Relaxed structures: amorphous SiO2/HfO2 with an oxide layer of 75% Li and 25% Ag

Each slab has the added oxide between SiO2 below and HfO2 above. Learned potentials melted, quenched and relaxed it. DFT then relaxed only its middle, for up to 12 steps.

A slab (Ag2Hf24Li6O100Si24), relaxed in r2SCAN:
156
Lattice="10.5 0 0 0 10.5 0 0 0 28" pbc="T T F"
O 1.71 0.561 5.467
O 2.025 3.406 5.595
O 9.518 6.581 5.847
O 8.828 3.955 5.906
O 2.77 6.049 5.857
O 10.242 9.147 5.941
O 4.935 7.755 5.97
O 2.35 8.626 5.975
Si 1.447 2 6.188
O 10.325 1.927 6.311
Si 1.227 9.735 6.31
O 7.623 1.511 6.415
Si 3.375 7.465 6.425
O 7.717 8.217 6.521
Si 2.111 4.739 6.571
Si 9.323 7.994 6.629
Si 8.882 2.516 6.683
Si 9.522 5.212 6.689
Si 6.15 8.318 6.941
O 5.924 9.937 7.034
O 0.576 4.932 7.069
Si 6.875 0.625 7.582
O 2.175 1.933 7.645
O 3.033 4.495 7.866
O 1.116 10.161 7.9
O 8.635 5.38 8.057
O 3.365 7.484 8.051
O 9.944 7.774 8.135
O 8.842 2.826 8.28
O 5.944 7.46 8.321
O 8.086 10.448 8.427
O 5.98 1.523 8.574
Si 1.67 0.915 8.797
Si 8.258 4.146 9.032
Si 4.543 7.228 9.14
O 6.67 3.954 9.255
O 0.233 1.312 9.476
Si 3.203 4.454 9.452
Si 9.186 0.505 9.636
O 4.128 3.144 9.573
Si 10.437 8.227 9.612
Si 5.664 2.686 9.651
O 2.786 0.251 9.764
O 4.142 5.789 9.815
O 1.549 8.336 10.001
O 1.735 4.186 10.127
O 9.772 9.577 10.145
O 4.223 8.444 10.229
O 9.339 4.123 10.312
O 9.845 7.03 10.462
Si 2.794 9.27 10.462
O 8.551 1.256 10.855
Si 0.361 4.029 11.065
O 5.711 2.231 11.219
Li 8.448 2.799 11.788
Li 10.314 1.011 11.957
O 0.469 5.372 11.997
Si 9.807 6.557 12.001
O 0.289 2.815 12.11
O 8.344 5.902 12.08
O 2.791 9.515 12.068
O 3.974 4.047 12.197
Si 4.583 2.53 12.395
Li 1.647 6.9 12.428
Li 4.468 8.411 12.406
O 3.297 1.54 12.459
O 5.913 5.808 12.619
O 3.472 6.723 12.614
Si 4.373 5.44 12.99
O 10.365 7.563 13.078
Si 7.356 5.374 13.223
Si 2.818 0.186 13.308
O 7.498 3.719 13.304
O 5.326 2.371 13.811
O 1.366 0.367 13.987
Ag 1.671 3.116 14.014
O 4.047 10.176 14.218
Si 6.785 2.681 14.452
O 4.289 5.108 14.537
Ag 2.949 7.805 14.457
O 7.822 1.459 14.554
O 7.802 6.017 14.593
Li 9.47 7.698 14.709
Li 9.441 2.441 14.833
O 6.626 3.624 15.784
O 9.52 9.275 15.959
O 2.304 3.916 16.087
O 9.626 3.984 16.108
O 2.493 9.151 16.113
O 6.154 9.203 16.058
O 2.62 1.185 16.255
O 5.959 1.19 16.288
O 9.725 1.288 16.251
O 2.426 6.454 16.316
O 9.679 6.54 16.299
Hf 4.34 10.403 16.341
Hf 7.804 0.031 16.366
Hf 0.861 10.489 16.358
Hf 4.145 5.315 16.484
Hf 7.893 5.296 16.51
O 5.986 6.25 16.499
Hf 0.767 5.183 16.716
Hf 2.576 2.543 17.72
Hf 6.105 2.581 17.729
O 4.403 3.735 17.662
Hf 6.084 7.902 17.698
Hf 9.549 7.991 17.737
Hf 9.577 2.639 17.765
Hf 2.529 7.92 17.785
O 4.324 9.025 17.852
O 0.769 9.101 17.902
O 7.827 9.091 17.907
O 7.813 3.8 17.983
O 7.841 1.246 18.085
O 0.871 1.252 18.145
O 0.788 3.794 18.134
O 4.298 1.266 18.206
O 4.182 6.54 18.211
O 7.878 6.566 18.165
O 0.816 6.545 18.256
O 2.559 2.424 19.863
O 6.06 2.431 19.868
O 9.553 2.428 19.857
O 2.568 7.672 19.858
O 6.075 7.679 19.862
O 9.558 7.674 19.853
O 9.561 10.4 20.047
O 2.565 5.145 20.059
O 9.563 5.146 20.055
O 6.064 5.152 20.065
O 2.567 10.397 20.05
O 6.065 10.401 20.058
Hf 0.812 1.012 20.336
Hf 4.315 1.016 20.349
Hf 7.812 1.02 20.342
Hf 0.814 6.259 20.34
Hf 4.315 6.263 20.347
Hf 7.817 6.267 20.344
Hf 9.56 3.675 21.447
Hf 2.566 8.926 21.441
Hf 6.07 8.929 21.447
Hf 9.564 8.928 21.437
Hf 2.56 3.674 21.45
Hf 6.061 3.681 21.455
O 0.805 2.378 21.811
O 4.307 2.381 21.824
O 7.813 2.386 21.82
O 0.814 7.631 21.806
O 4.32 7.632 21.817
O 7.824 7.635 21.819
O 0.811 4.822 21.874
O 4.309 4.825 21.879
O 7.814 4.829 21.875
O 0.815 10.073 21.861
O 4.315 10.073 21.871
O 7.817 10.079 21.869

A slab (Ag2Hf24Li6O100Si24), relaxed in r2SCAN:
156
Lattice="10.5 0 0 0 10.5 0 0 0 28" pbc="T T F"
O 8.546 9.016 5.258
O 9.991 1.163 5.455
O 8.214 6.169 5.488
O 1.482 3.083 5.883
O 9.409 3.753 5.9
Si 7.879 7.685 6.021
Si 9.007 10.452 6.009
O 6.736 4.058 6.084
O 7.59 0.715 6.226
Si 10.462 2.546 6.244
O 2.165 5.665 6.167
O 6.249 7.796 6.177
Si 8.198 4.75 6.33
O 4.088 3.887 6.504
O 3.49 7.952 6.47
Si 2.477 4.132 6.651
O 5.176 10.099 6.693
Si 4.969 8.501 6.915
Si 5.566 3.624 7.132
Si 2.273 7.023 7.065
O 0.841 7.789 7.114
Si 6.334 0.602 7.245
O 9.816 9.944 7.335
O 5.664 2.043 7.445
O 8.616 7.689 7.459
O 10.492 2.224 7.827
Si 10.016 8.405 7.835
O 8.33 4.993 7.947
O 2.137 4.033 8.236
O 5.89 4.426 8.531
O 4.992 8.235 8.504
O 6.987 0.029 8.61
O 2.608 6.528 8.59
Si 7.31 4.896 9.211
O 1.164 0.39 9.386
Si 0.077 1.624 9.363
Si 2.199 5.182 9.353
O 10.483 8.493 9.393
O 2.654 8.785 9.739
O 9.168 0.853 9.765
O 6.96 6.367 9.841
Si 4.169 8.301 9.895
Si 7.68 0.385 10.02
Si 1.188 9.433 10.117
O 7.864 3.985 10.411
O 0.258 2.661 10.53
O 4.485 6.847 10.646
O 1.81 5.168 10.817
O 4.928 9.407 10.801
O 7.628 9.488 10.87
O 6.851 1.391 10.992
Si 6.003 6.516 11.151
Li 0.256 4.311 11.351
Si 6.245 9.266 11.719
O 0.966 9.424 11.69
Si 7.972 4.645 11.94
Ag 9.656 7.993 11.912
Li 9.932 1.542 11.994
O 9.242 5.617 11.966
O 6.431 5.303 12.122
O 6.394 7.728 12.18
Si 6.757 1.261 12.644
O 6.09 10.276 12.938
O 5.654 2.308 13.13
O 8.058 3.685 13.19
Li 2.044 9.307 13.232
O 8.232 1.205 13.272
O 3.113 1.821 13.637
O 0.211 2.032 13.621
O 4.109 4.328 13.752
Li 9.787 5.937 13.805
Li 7.045 6.822 13.753
Si 4.422 2.77 14.073
O 8.865 7.615 14.09
O 3.967 7.902 14.148
Si 1.622 1.595 14.27
Hf 8.882 2.618 14.672
O 1.463 0.03 14.751
O 1.738 5.61 14.79
Hf 3.729 5.953 14.765
O 10.014 4.377 14.899
O 5.824 6.583 15.301
O 6.997 9.082 15.321
O 1.727 2.847 15.439
Si 8.493 8.466 15.383
Si 0.975 4.413 15.532
O 4.885 2.626 15.621
Hf 5.111 8.568 15.679
O 7.578 1.411 16.003
O 7.502 4.208 16.108
O 9.554 9.517 16.088
O 2.959 8.411 16.432
O 9.835 2.195 16.516
O 8.357 7.303 16.588
O 3.701 5.441 16.664
Hf 1.234 9.582 16.67
O 2.519 0.772 16.892
Hf 6.413 2.745 17.002
Hf 6.816 5.89 16.974
O 1.031 4.321 17.17
O 5.163 10.1 17.248
Hf 1.153 2.186 17.374
Hf 8.747 0.723 17.552
O 5.344 7.531 17.615
O 0.605 7.957 17.765
O 0.256 0.403 17.966
O 5.768 4.601 18.05
Hf 3.404 7.574 18.2
Hf 3.907 0.633 18.299
O 4.9 2.345 18.31
Hf 3.825 4.214 18.3
Li 6.306 9.006 18.254
Ag 9.733 4.488 18.36
Hf 9.255 7.78 18.371
O 7.756 2.13 18.565
O 8.098 9.429 18.64
O 8.04 6.133 18.746
O 2.491 2.586 18.823
O 2.772 9.414 18.84
O 2.736 5.861 18.919
O 3.928 0.688 20.464
O 9.18 0.69 20.472
O 3.926 4.192 20.465
O 9.177 4.193 20.472
O 3.928 7.69 20.464
O 9.179 7.689 20.471
O 1.4 0.695 20.663
O 6.652 0.697 20.663
O 1.399 4.194 20.66
O 6.651 4.196 20.664
O 1.401 7.694 20.662
O 6.653 7.696 20.665
Hf 2.514 2.446 20.948
Hf 2.515 5.944 20.948
Hf 2.516 9.444 20.949
Hf 7.766 2.446 20.955
Hf 7.767 5.945 20.957
Hf 7.768 9.446 20.956
Hf 5.179 0.694 22.049
Hf 5.179 4.194 22.049
Hf 10.432 0.694 22.055
Hf 10.432 4.194 22.055
Hf 5.179 7.694 22.05
Hf 10.432 7.694 22.054
O 3.884 2.443 22.419
O 9.136 2.446 22.428
O 3.886 5.946 22.42
O 9.137 5.946 22.431
O 3.886 9.442 22.422
O 9.138 9.442 22.429
O 1.077 2.446 22.476
O 6.325 2.445 22.477
O 1.079 5.943 22.475
O 6.326 5.944 22.477
O 1.078 9.446 22.475
O 6.326 9.447 22.476

A slab (Ag2Hf24Li6O100Si24), relaxed in r2SCAN:
156
Lattice="10.5 0 0 0 10.5 0 0 0 28" pbc="T T F"
O 1.194 2.421 5.379
O 9.444 0.815 5.738
O 3.773 2.955 5.804
O 1.853 4.984 5.761
O 1.628 7.661 5.856
O 5.391 8.342 6.013
O 7.312 9.922 6.037
Si 2.246 3.444 6.096
O 3.962 6.274 6.083
O 5.031 0.62 6.153
Si 0.433 1.247 6.2
O 1.341 10.381 6.157
O 9.752 8.802 6.327
Si 2.404 6.354 6.451
O 6.418 5.698 6.584
Si 0.856 8.887 6.595
Si 5.823 9.786 6.626
Si 8.786 10.09 6.59
Si 4.861 2.137 6.711
O 6.269 3.005 6.723
Si 5.295 6.881 6.726
Si 6.443 4.4 7.576
O 0.125 1.775 7.704
O 2.088 3.343 7.695
O 2.34 6.485 8.081
O 1.108 8.76 8.192
O 8.699 10.322 8.205
O 4.353 1.982 8.262
O 5.27 7.155 8.328
O 5.719 9.681 8.255
O 5.158 4.375 8.571
O 7.704 4.504 8.607
Si 0.986 2.712 8.684
Si 1.553 7.498 9.094
Si 5.941 8.342 9.184
O 0.121 3.906 9.331
Si 4.447 3.181 9.395
O 7.526 8.452 9.503
Si 8.059 10.001 9.637
O 0.383 6.57 9.719
O 1.687 1.781 9.809
O 6.881 0.576 9.922
O 3.332 4.066 10.235
Si 7.701 4.508 10.267
O 2.337 8.154 10.327
Si 0.118 5.121 10.364
O 5.189 2.423 10.623
O 5.184 8.276 10.624
O 7.78 2.931 10.727
Li 4.941 6.137 10.8
O 9.055 10.254 10.842
Si 6.667 1.802 10.922
O 9.104 5.132 10.875
O 6.506 5.308 10.875
Si 1.736 1.345 11.37
O 1.236 4.773 11.546
O 2.584 10.454 11.579
Si 2.725 4.056 11.761
Si 2.007 8.851 11.776
O 0.264 1.322 11.992
O 0.445 9.26 12.086
O 2.568 2.494 12.166
Si 9.863 10.473 12.205
Li 4.327 0.722 12.27
Si 5.596 8.328 12.264
O 6.532 1.191 12.398
O 7.137 8.525 12.45
Ag 7.88 6.37 12.662
O 5.071 6.827 12.716
O 3.567 4.815 12.884
O 2.295 7.801 12.913
O 4.698 9.429 13.04
Ag 0.296 6.162 13.061
O 9.129 0.105 13.625
Si 4.663 5.685 13.805
Si 6.274 1.439 13.984
O 9.745 7.792 13.958
Li 0.725 8.825 13.954
Li 8.002 8.921 13.989
O 4.665 1.48 14.113
O 5.882 4.794 14.328
O 7.371 2.524 14.472
O 8.742 5.452 14.57
Li 2.423 7.402 14.757
O 2.389 9.629 14.752
O 6.621 0.158 14.973
Hf 4.362 10.104 14.965
O 3.988 6.378 15.125
Hf 8.735 1.104 15.488
Hf 7.486 4.433 15.577
O 0.154 1.518 15.665
Hf 9.447 7.168 15.74
O 7.604 8.085 15.795
Hf 1.48 0.156 16.18
O 0.954 6.559 16.197
O 10.457 9.226 16.248
O 4.893 8.772 16.46
O 3.498 0.547 16.593
O 8.468 2.837 16.596
O 8.875 5.574 17.015
O 6.283 5.351 17.105
Hf 4.556 6.464 17.105
O 8.339 0.041 17.17
Hf 6.856 9.142 17.345
O 3.27 5.071 17.735
Hf 1.517 6.19 17.993
O 3.117 7.629 18.009
Hf 3.755 9.603 18.15
O 1.737 10.023 18.05
Hf 9.99 9.543 18.224
Hf 9.436 3.051 18.333
O 8.406 8.119 18.285
O 5.569 0.004 18.428
Hf 7.703 6.101 18.49
O 0.496 4.315 18.645
O 5.901 7.517 18.556
O 10.286 1.057 18.665
Li 3.115 3.382 18.652
O 0.432 7.732 18.768
O 7.961 4.181 19.032
O 9.465 9.54 20.35
O 4.216 2.537 20.353
O 9.466 2.538 20.352
O 4.215 6.04 20.352
O 9.465 6.04 20.35
O 4.215 9.537 20.351
O 1.494 2.531 20.548
O 6.743 2.532 20.548
O 1.494 6.03 20.547
O 6.744 6.03 20.55
O 1.493 9.531 20.547
O 6.743 9.531 20.547
Hf 0.38 0.781 20.836
Hf 5.63 0.78 20.835
Hf 0.381 4.281 20.836
Hf 5.631 4.282 20.837
Hf 0.381 7.781 20.834
Hf 5.631 7.781 20.836
Hf 2.966 2.53 21.938
Hf 8.217 2.532 21.937
Hf 2.966 6.03 21.937
Hf 8.217 6.031 21.936
Hf 2.967 9.53 21.936
Hf 8.217 9.531 21.936
O 4.262 0.783 22.308
O 9.512 0.786 22.309
O 4.261 4.285 22.308
O 9.512 4.286 22.306
O 4.262 7.786 22.309
O 9.512 7.786 22.306
O 1.821 0.78 22.362
O 7.071 0.781 22.36
O 1.821 4.28 22.362
O 7.071 4.281 22.364
O 1.821 7.78 22.36
O 7.072 7.781 22.361

A slab (Ag2Hf24Li6O100Si24), relaxed in r2SCAN:
156
Lattice="10.5 0 0 0 10.5 0 0 0 27" pbc="T T F"
O 4.05 3.231 5.081
O 6.595 4.036 5.153
O 1.349 4.02 5.333
O 7.47 6.649 5.344
O 6.12 1.372 5.49
O 5.039 7.69 5.499
O 3.249 5.728 5.564
Si 5.555 2.891 5.665
O 6.96 9.418 5.7
Si 2.902 4.169 5.813
O 9.084 4.483 5.752
Si 7.578 5.099 5.918
Si 6.583 7.89 5.98
O 8.576 0.774 6.172
Si 0.034 3.964 6.318
Si 3.808 7.034 6.328
Si 7.029 0.372 6.426
O 2.605 8.134 6.437
O 0.008 2.388 6.705
O 0.534 10.145 6.67
Si 9.966 0.881 6.982
O 5.448 2.96 7.272
Si 1.488 8.949 7.323
O 2.979 3.756 7.405
O 0.316 5.029 7.509
O 6.995 5.216 7.453
O 6.71 7.757 7.604
O 4.504 6.445 7.702
O 0.514 7.755 7.879
O 6.599 0.377 8.051
Si 4.164 3.02 8.229
Si 6.077 6.374 8.171
O 2.411 9.719 8.409
O 9.461 0.794 8.512
Si 0.559 6.25 8.52
O 3.743 1.508 8.637
Ag 9.04 8.477 8.8
Si 2.551 0.59 9.326
O 1.911 6.031 9.383
O 4.681 3.887 9.549
Si 6.8 0.06 9.641
O 1.321 1.529 9.552
O 9.226 3.355 9.554
O 9.8 6.025 9.581
O 6.466 6.395 9.705
Si 9.114 1.747 9.815
O 7.462 9.153 9.926
O 7.585 1.403 10.15
O 5.445 0.121 10.523
Si 9.516 4.657 10.512
O 4.666 8.1 10.75
O 2.97 10.337 10.747
Si 1.772 5.416 10.882
Li 1.059 2.44 11.035
O 0.575 4.323 11.013
Si 5.876 7.078 11.038
Si 4.572 4.288 11.116
Si 4.371 9.66 11.246
O 9.825 1.475 11.315
O 2.997 4.526 11.363
O 5.321 5.653 11.678
O 8.663 4.819 11.828
O 1.481 6.657 11.87
O 6.979 7.591 12.116
O 5.067 3.212 12.197
O 8.082 10.2 12.362
Li 6.998 4.818 12.613
Si 9.24 0.802 12.69
O 4.378 9.63 12.839
Si 7.754 8.728 12.973
Ag 2.54 0.404 13.289
O 0.02 10.422 13.301
Li 9.71 4.615 13.55
Si 1.673 6.6 13.471
O 9.204 8.148 13.483
O 8.755 1.877 13.78
Li 5.67 10.477 13.755
O 3.136 6.124 13.957
O 1.338 8.158 13.987
Si 10.438 9.004 14.12
Hf 4.875 3.192 14.177
O 0.776 5.537 14.301
O 6.831 9.052 14.26
O 3 2.331 14.381
O 6.525 4.448 14.478
Li 4.578 7.31 14.459
O 5.929 1.609 14.616
Hf 7.663 2.048 15.525
O 10.338 9.274 15.712
O 3.949 4.124 15.837
O 6.006 6.95 15.834
O 8.852 3.77 15.868
Hf 2.337 5.48 15.897
O 2.575 0.025 15.988
O 8.493 6.984 16.104
O 3.396 7.348 16.062
O 8.073 0.192 16.168
Hf 2.32 1.991 16.243
Hf 7.245 5.279 16.237
Hf 7.263 8.665 16.193
Hf 1.979 8.758 16.634
O 1.288 3.881 16.675
O 6.435 3.182 16.794
O 1.015 6.774 16.764
O 0.416 1.559 16.865
O 5.786 8.984 17.4
Hf 9.71 0.068 17.51
Hf 9.965 3.482 17.515
Hf 4.754 7.231 17.56
Hf 9.83 7.245 17.621
Hf 4.775 3.835 17.684
O 6.011 5.502 17.849
O 3.522 2.114 17.858
Li 4.517 10.347 17.858
O 8.731 1.921 18.038
O 8.951 5.323 17.998
O 3.388 5.448 17.979
O 8.501 8.842 17.981
O 0.552 9.037 18.031
O 3.309 8.787 18.119
O 4.57 0.16 19.708
O 9.819 0.16 19.701
O 4.567 3.656 19.709
O 9.817 3.657 19.703
O 4.565 7.154 19.702
O 9.815 7.156 19.697
O 2.04 0.159 19.902
O 7.287 0.155 19.899
O 2.037 3.657 19.903
O 7.286 3.654 19.901
O 2.034 7.157 19.892
O 7.285 7.156 19.891
Hf 3.154 1.909 20.193
Hf 8.403 1.906 20.186
Hf 3.151 5.408 20.186
Hf 8.401 5.406 20.18
Hf 3.151 8.906 20.184
Hf 8.401 8.905 20.178
Hf 0.565 0.156 21.289
Hf 5.816 0.153 21.293
Hf 0.562 3.657 21.292
Hf 5.815 3.655 21.294
Hf 0.562 7.156 21.284
Hf 5.814 7.154 21.286
O 1.708 1.907 21.716
O 4.517 1.909 21.672
O 6.96 1.903 21.712
O 9.765 1.909 21.663
O 1.707 5.409 21.71
O 4.515 5.409 21.664
O 6.959 5.407 21.708
O 9.764 5.412 21.659
O 1.709 8.903 21.708
O 4.517 8.905 21.659
O 6.96 8.902 21.708
O 9.766 8.907 21.654

A slab (Ag2Hf24Li6O100Si24), relaxed in r2SCAN:
156
Lattice="10.5 0 0 0 10.5 0 0 0 27" pbc="T T F"
O 5.556 5.339 5.04
O 2.915 6.08 5.067
O 3.831 10.454 5.08
O 4.749 7.971 5.161
O 6.627 9.704 5.183
O 1.243 9.675 5.314
Si 4.431 6.442 5.546
O 7.293 3.114 5.592
O 9.223 9.119 5.582
Si 5.069 9.499 5.619
O 1.045 4.351 5.701
O 0.517 7.113 5.699
Si 2.395 0.167 5.878
O 1.891 1.73 5.933
O 9.864 2.401 6.004
Si 6.113 4.17 6.039
Si 1.555 5.878 5.956
Si 0.204 8.68 6.091
Si 7.862 9.688 6.26
Si 0.844 2.901 6.437
O 4.822 3.277 6.511
Si 8.362 2.306 6.57
O 8.015 0.734 6.749
O 4.457 6.346 7.16
O 5.171 9.845 7.218
O 6.718 4.893 7.377
O 2.683 10.059 7.365
O 1.917 5.953 7.538
O 7.599 8.615 7.475
O 0.293 8.938 7.698
O 8.348 3.036 8.041
Si 4.509 2.993 8.091
O 0.941 3.118 8.051
Si 3.371 5.82 8.223
Si 4.021 10.445 8.2
O 3.85 1.557 8.29
Si 7.117 3.914 8.621
O 3.652 4.265 8.64
O 5.892 2.91 8.939
Si 7.848 8.482 9.053
O 8.36 6.986 9.287
Si 0.093 9.22 9.295
Si 0.511 3.738 9.515
O 9.967 4.968 9.463
O 8.998 9.522 9.508
O 4.047 9.681 9.63
O 3.445 6.374 9.721
O 6.498 8.761 9.845
O 0.821 0.106 9.92
O 7.5 4.658 10
O 0.766 8.058 10.099
Si 8.738 5.726 10.189
O 10.387 2.522 10.383
O 1.723 4.373 10.377
Li 2.233 9.266 10.541
Si 5.267 9.257 10.734
Si 3.034 5.194 10.819
Si 0.437 1.177 11.125
Ag 7.274 1.536 11.246
O 4.114 4.087 11.292
O 5.583 0.069 11.573
O 4.774 7.982 11.607
O 8.938 6.165 11.739
Li 1.128 7.381 11.678
O 9.614 0.639 11.959
Ag 3.673 0.953 11.951
O 2.692 6.2 12.054
O 1.624 1.471 12.15
O 2.402 8.808 12.326
Si 3.466 7.637 12.51
O 8.777 8.725 12.556
O 5.906 2.664 12.826
Si 4.814 3.886 12.757
O 5.682 5.251 12.951
Si 9.299 7.219 12.986
Si 9.145 10.172 13.189
O 0.348 7.177 13.346
Li 2.068 2.185 13.863
O 3.655 3.567 13.869
Li 1.341 8.886 13.943
O 7.974 0.494 14.01
O 3.739 7.271 14.023
Li 1.476 5.816 14.117
O 8.258 3.726 14.275
O 8.441 6.776 14.28
Hf 7.013 5.38 14.351
O 10.213 9.96 14.408
Hf 6.805 2.147 14.622
O 5.144 1.493 15.471
O 5.974 3.926 15.476
O 2.685 1.724 15.73
O 0.083 1.982 15.737
O 0.353 5.123 15.688
O 5.885 6.408 15.664
O 2.475 8.997 15.73
O 5.111 8.994 15.821
O 3.156 5.33 15.936
Hf 3.973 7.249 15.942
Hf 9.202 0.35 16.002
Hf 3.961 3.388 15.974
Hf 9.426 3.677 16.029
Li 9.409 6.637 16.144
Hf 3.871 0.076 16.269
O 8.053 1.976 16.28
O 8.07 9.343 16.639
O 8.124 5.148 16.673
Hf 6.271 5.251 17.35
Hf 1.522 5.361 17.346
Hf 1.344 1.841 17.358
Hf 6.343 8.947 17.394
O 2.454 3.526 17.488
Hf 1.368 8.782 17.459
O 10.434 0.029 17.623
O 2.611 7.173 17.556
O 0.056 7.186 17.68
O 5.195 -0.001 17.836
O 2.484 0.115 17.75
O 10.417 3.59 17.843
O 5.038 3.779 17.782
O 5.367 7.126 17.859
O 1.15 1.862 19.486
O 6.4 1.862 19.485
O 1.151 5.362 19.489
O 6.401 5.364 19.486
O 1.154 8.857 19.491
O 6.402 8.86 19.487
O 3.874 1.87 19.68
O 9.123 1.861 19.679
O 3.872 5.373 19.682
O 9.124 5.365 19.682
O 3.874 8.867 19.682
O 9.125 8.861 19.682
Hf 4.989 0.118 19.968
Hf 10.239 0.113 19.969
Hf 4.989 3.621 19.968
Hf 10.239 3.613 19.969
Hf 4.991 7.119 19.971
Hf 10.243 7.114 19.974
Hf 2.403 1.868 21.07
Hf 7.651 1.861 21.069
Hf 2.403 5.369 21.074
Hf 7.654 5.363 21.071
Hf 2.406 8.866 21.075
Hf 7.655 8.861 21.071
O 1.108 0.118 21.444
O 6.356 0.116 21.443
O 1.107 3.619 21.444
O 6.357 3.617 21.443
O 1.112 7.113 21.45
O 6.362 7.114 21.445
O 3.549 0.12 21.493
O 8.799 0.112 21.493
O 3.55 3.62 21.494
O 8.799 3.61 21.492
O 3.555 7.12 21.501
O 8.803 7.114 21.499

A slab (Ag2Hf24Li6O100Si24), relaxed in r2SCAN:
156
Lattice="10.5 0 0 0 10.5 0 0 0 27" pbc="T T F"
O 7.792 6.409 5.043
O 9.318 0.576 5.156
O 4.4 3.028 5.233
O 6.5 4.325 5.196
O 5.131 6.697 5.151
O 0.735 9.336 5.18
O 9.634 3.344 5.327
O 1.735 3.892 5.418
O 2.828 7.731 5.44
O 7.236 1.981 5.481
O 10.344 5.91 5.534
Si 6.416 5.857 5.617
Si 8.843 1.992 5.816
Si 5.953 2.95 5.798
O 9.013 8.357 5.796
Si 0.259 4.372 5.937
Si 9.833 9.723 5.893
Si 9.035 6.769 5.998
Si 2.049 9.017 6.038
Si 3.193 3.701 6.146
O 2.794 10.474 6.145
Si 3.943 6.858 6.253
O 3.531 5.275 6.627
O 6.294 5.914 7.247
O 3.059 2.506 7.268
O 9.304 1.963 7.385
O 5.747 2.725 7.387
Si 2.815 0.906 7.498
O 4.352 7.884 7.49
O 1.593 8.544 7.52
O 9.842 10.011 7.493
O 0.318 4.396 7.564
O 8.743 6.346 7.571
Si 10.226 0.905 8.22
O 1.346 0.961 8.189
Si 7.461 5.685 8.349
O 3.918 0.04 8.383
O 7.516 4.09 8.666
Si 4.312 8.986 8.71
Si 6.194 3.166 8.84
O 1.737 6.263 8.878
Si 0.75 4.94 9.033
Si 1.708 7.915 9.041
O 5.744 8.855 9.407
O 4.96 3.942 9.644
Li 3.883 5.604 9.597
O 7.242 6.592 9.641
O 3.106 8.436 9.634
O 9.651 1.051 9.708
O 1.589 3.758 9.811
O 6.141 1.902 9.868
O 9.984 5.367 9.95
O 0.666 8.39 10.172
Si 6.133 7.563 10.361
O 3.423 2.045 10.669
O 4.857 6.681 10.67
Si 4.941 2.639 10.773
Si 2.029 2.783 11.053
Si 9.961 0.976 11.281
O 0.911 1.693 11.467
Si 10.104 5.749 11.557
O 6.867 8.252 11.621
O 1.255 5.888 11.733
Si 0.18 8.519 11.747
O 9.893 9.94 11.768
O 9.643 7.271 11.912
O 5.435 2.955 12.227
O 8.869 1.627 12.293
Ag 7.52 3.728 12.279
Ag 5.293 5.264 12.307
O 2.321 3.654 12.401
O 9.5 4.599 12.468
Si 2.042 5.16 12.938
O 1.191 8.664 13.028
Si 6.503 8.461 13.172
O 5.174 9.367 13.386
O 3.358 5.96 13.467
O 6.257 7.014 13.849
Hf 8.287 0.616 13.936
Li 10.309 3.629 13.872
O 7.74 9.216 13.905
O 1.182 5.211 14.304
O 2.679 0.555 14.53
O 6.382 1.047 14.56
O 6.232 4.113 14.603
O 10.042 0.028 14.751
Hf 4.617 0.063 14.835
Hf 1.329 9.578 14.847
Hf 2.654 6.627 15.235
O 8.444 2.122 15.407
Hf 6.263 5.86 15.426
O 3.282 8.668 15.492
O 0.734 2.709 15.745
O 4.394 2.085 15.8
O 0.91 7.721 15.816
Hf 6.397 2.639 15.945
Li 0.716 4.538 15.924
O 7.892 6.721 16.162
Hf 2.424 1.868 16.346
O 4.543 6.557 16.277
Li 8.741 8.41 16.3
Hf 9.879 1.279 16.623
O 1.248 0.266 16.724
O 5.2 10.022 16.73
O 2.154 5.475 16.798
O 8.426 10.247 17.019
O 6.791 4.516 17.096
Hf 4.324 8.283 17.345
O 10.105 5.087 17.378
Hf 0.791 6.792 17.651
O 6.359 1.779 17.842
Hf 8.282 5.686 17.775
O 2.507 2.787 18.074
Li 0.633 3.538 18.072
Li 3.497 4.503 18.072
O 9.469 7.521 18.127
O 2.54 7.82 18.14
Hf 6.874 10.377 18.095
O 9.619 2.385 18.167
O 6.148 8.203 18.18
O 0.802 1.034 19.767
O 4.299 1.035 19.767
O 7.8 1.036 19.769
O 0.802 6.286 19.759
O 4.302 6.287 19.759
O 7.803 6.287 19.761
O 0.802 3.561 19.957
O 4.299 3.561 19.954
O 7.8 3.562 19.957
O 0.801 8.813 19.957
O 4.307 8.814 19.956
O 7.805 8.815 19.953
Hf 2.55 2.444 20.249
Hf 6.049 2.447 20.247
Hf 9.55 2.446 20.248
Hf 2.554 7.698 20.24
Hf 6.055 7.698 20.24
Hf 9.552 7.697 20.243
Hf 0.803 5.034 21.344
Hf 4.301 5.034 21.342
Hf 7.802 5.034 21.344
Hf 4.304 10.281 21.35
Hf 0.802 10.281 21.351
Hf 7.803 10.282 21.35
O 2.549 1.074 21.725
O 6.047 1.079 21.723
O 9.554 1.077 21.723
O 2.55 6.326 21.712
O 6.052 6.329 21.714
O 9.554 6.327 21.716
O 2.552 3.884 21.774
O 6.049 3.888 21.768
O 9.551 3.886 21.772
O 2.554 9.132 21.77
O 6.057 9.135 21.772
O 9.55 9.133 21.775
